Relaxed structures: Rh4SiP

In Rh4SiP, every Rh atom was replaced by Cu, Pt or Au. Each began in the structure of Rh4SiP, and the atoms and the lattice relaxed within its symmetry.

Rh4SiP (R-3m), relaxed in optB88-vdW (VASP):
{"group": "R-3m", "cell": {"a": 3.959, "c": 19.304}, "sites": [["P", "3b", 0, 0, 0.5], ["Rh", "6c", 0, 0, 0.1268], ["Rh", "6c", 0, 0, 0.3769], ["Si", "3a", 0, 0, 0]]}

Rh4SiP (R-3m), relaxed in TM (VASP):
{"group": "R-3m", "cell": {"a": 3.917, "c": 19.113}, "sites": [["P", "3b", 0, 0, 0.5], ["Rh", "6c", 0, 0, 0.127], ["Rh", "6c", 0, 0, 0.377], ["Si", "3a", 0, 0, 0]]}

Rh4SiP (R-3m), relaxed in r2SCAN+SOC (our DFT code):
{"group": "R-3m", "cell": {"a": 3.923, "c": 19.12}, "sites": [["P", "3b", 0, 0, 0.5], ["Rh", "6c", 0, 0, 0.127], ["Rh", "6c", 0, 0, 0.377], ["Si", "3a", 0, 0, 0]]}

Rh4SiP (R-3m), relaxed in HSE06 (our DFT code):
{"group": "R-3m", "cell": {"a": 3.908, "c": 18.939}, "sites": [["P", "3b", 0, 0, 0.5], ["Rh", "6c", 0, 0, 0.1272], ["Rh", "6c", 0, 0, 0.377], ["Si", "3a", 0, 0, 0]]}

Cu4SiP (R-3m), relaxed in PBEsol (our DFT code):
{"group": "R-3m", "cell": {"a": 3.832, "c": 18.927}, "sites": [["Cu", "6c", 0, 0, 0.1257], ["Cu", "6c", 0, 0, 0.3769], ["P", "3b", 0, 0, 0.5], ["Si", "3a", 0, 0, 0]]}

Cu4SiP (R-3m), relaxed in optB88-vdW (VASP):
{"group": "R-3m", "cell": {"a": 3.903, "c": 19.263}, "sites": [["Cu", "6c", 0, 0, 0.1252], ["Cu", "6c", 0, 0, 0.3764], ["P", "3b", 0, 0, 0.5], ["Si", "3a", 0, 0, 0]]}

Cu4SiP (R-3m), relaxed in r2SCAN+SOC (our DFT code):
{"group": "R-3m", "cell": {"a": 3.853, "c": 19.027}, "sites": [["Cu", "6c", 0, 0, 0.1253], ["Cu", "6c", 0, 0, 0.3766], ["P", "3b", 0, 0, 0.5], ["Si", "3a", 0, 0, 0]]}

Cu4SiP (R-3m), relaxed in HSE06 (our DFT code):
{"group": "R-3m", "cell": {"a": 3.895, "c": 19.12}, "sites": [["Cu", "6c", 0, 0, 0.126], ["Cu", "6c", 0, 0, 0.3773], ["P", "3b", 0, 0, 0.5], ["Si", "3a", 0, 0, 0]]}

Pt4SiP (R-3m), unstable to distortion according to a learned potential, relaxed in PBEsol (our DFT code):
{"group": "R-3m", "cell": {"a": 4.02, "c": 19.69}, "sites": [["P", "3b", 0, 0, 0.5], ["Pt", "6c", 0, 0, 0.1255], ["Pt", "6c", 0, 0, 0.3757], ["Si", "3a", 0, 0, 0]]}

Pt4SiP (R-3m), unstable to distortion according to a learned potential, relaxed in optB88-vdW (VASP):
{"group": "R-3m", "cell": {"a": 4.075, "c": 20.043}, "sites": [["P", "3b", 0, 0, 0.5], ["Pt", "6c", 0, 0, 0.1245], ["Pt", "6c", 0, 0, 0.3751], ["Si", "3a", 0, 0, 0]]}

Pt4SiP (R-3m), unstable to distortion according to a learned potential, relaxed in TM (VASP):
{"group": "R-3m", "cell": {"a": 4.016, "c": 19.682}, "sites": [["P", "3b", 0, 0, 0.5], ["Pt", "6c", 0, 0, 0.1255], ["Pt", "6c", 0, 0, 0.3757], ["Si", "3a", 0, 0, 0]]}

Pt4SiP (R-3m), unstable to distortion according to a learned potential, relaxed in r2SCAN+SOC (our DFT code):
{"group": "R-3m", "cell": {"a": 4.032, "c": 19.778}, "sites": [["P", "3b", 0, 0, 0.5], ["Pt", "6c", 0, 0, 0.1251], ["Pt", "6c", 0, 0, 0.3754], ["Si", "3a", 0, 0, 0]]}

Pt4SiP (R-3m), unstable to distortion according to a learned potential, relaxed in HSE06 (our DFT code):
{"group": "R-3m", "cell": {"a": 4.02, "c": 19.733}, "sites": [["P", "3b", 0, 0, 0.5], ["Pt", "6c", 0, 0, 0.1252], ["Pt", "6c", 0, 0, 0.3758], ["Si", "3a", 0, 0, 0]]}

Au4SiP (R-3m), relaxed in PBEsol (our DFT code):
{"group": "R-3m", "cell": {"a": 4.22, "c": 20.774}, "sites": [["Au", "6c", 0, 0, 0.1225], ["Au", "6c", 0, 0, 0.3729], ["P", "3b", 0, 0, 0.5], ["Si", "3a", 0, 0, 0]]}

Au4SiP (R-3m), relaxed in optB88-vdW (VASP):
{"group": "R-3m", "cell": {"a": 4.295, "c": 21.26}, "sites": [["Au", "6c", 0, 0, 0.1215], ["Au", "6c", 0, 0, 0.3726], ["P", "3b", 0, 0, 0.5], ["Si", "3a", 0, 0, 0]]}

Au4SiP (R-3m), relaxed in TM (VASP):
{"group": "R-3m", "cell": {"a": 4.217, "c": 20.764}, "sites": [["Au", "6c", 0, 0, 0.1225], ["Au", "6c", 0, 0, 0.373], ["P", "3b", 0, 0, 0.5], ["Si", "3a", 0, 0, 0]]}

Au4SiP (R-3m), relaxed in r2SCAN+SOC (our DFT code):
{"group": "R-3m", "cell": {"a": 4.236, "c": 20.947}, "sites": [["Au", "6c", 0, 0, 0.1211], ["Au", "6c", 0, 0, 0.3721], ["P", "3b", 0, 0, 0.5], ["Si", "3a", 0, 0, 0]]}

Au4SiP (R-3m), relaxed in HSE06 (our DFT code):
{"group": "R-3m", "cell": {"a": 4.263, "c": 20.832}, "sites": [["Au", "6c", 0, 0, 0.1223], ["Au", "6c", 0, 0, 0.3725], ["P", "3b", 0, 0, 0.5], ["Si", "3a", 0, 0, 0]]}

Pt4SiP (R-3m), held on the lattice of Rh4SiP, relaxed in r2SCAN (our DFT code):
{"group": "R-3m", "cell": {"a": 3.923, "c": 19.118}, "sites": [["P", "3b", 0, 0, 0.5], ["Pt", "6c", 0, 0, 0.1257], ["Pt", "6c", 0, 0, 0.3756], ["Si", "3a", 0, 0, 0]]}

Pt4SiP (R-3m), held on the lattice of Rh4SiP, relaxed in PBEsol (our DFT code):
{"group": "R-3m", "cell": {"a": 3.906, "c": 19.052}, "sites": [["P", "3b", 0, 0, 0.5], ["Pt", "6c", 0, 0, 0.1258], ["Pt", "6c", 0, 0, 0.3757], ["Si", "3a", 0, 0, 0]]}

Pt4SiP (R-3m), held on the lattice of Rh4SiP, relaxed in optB88-vdW (VASP):
{"group": "R-3m", "cell": {"a": 3.959, "c": 19.305}, "sites": [["P", "3b", 0, 0, 0.5], ["Pt", "6c", 0, 0, 0.1253], ["Pt", "6c", 0, 0, 0.3753], ["Si", "3a", 0, 0, 0]]}

Pt4SiP (R-3m), held on the lattice of Rh4SiP, relaxed in TM (VASP):
{"group": "R-3m", "cell": {"a": 3.917, "c": 19.112}, "sites": [["P", "3b", 0, 0, 0.5], ["Pt", "6c", 0, 0, 0.1258], ["Pt", "6c", 0, 0, 0.3757], ["Si", "3a", 0, 0, 0]]}

Pt4SiP (R-3m), held on the lattice of Rh4SiP, relaxed in r2SCAN+SOC (our DFT code):
{"group": "R-3m", "cell": {"a": 3.923, "c": 19.12}, "sites": [["P", "3b", 0, 0, 0.5], ["Pt", "6c", 0, 0, 0.1256], ["Pt", "6c", 0, 0, 0.3755], ["Si", "3a", 0, 0, 0]]}

Pt4SiP (R-3m), held on the lattice of Rh4SiP, relaxed in HSE06 (our DFT code):
{"group": "R-3m", "cell": {"a": 3.908, "c": 18.941}, "sites": [["P", "3b", 0, 0, 0.5], ["Pt", "6c", 0, 0, 0.1258], ["Pt", "6c", 0, 0, 0.3757], ["Si", "3a", 0, 0, 0]]}
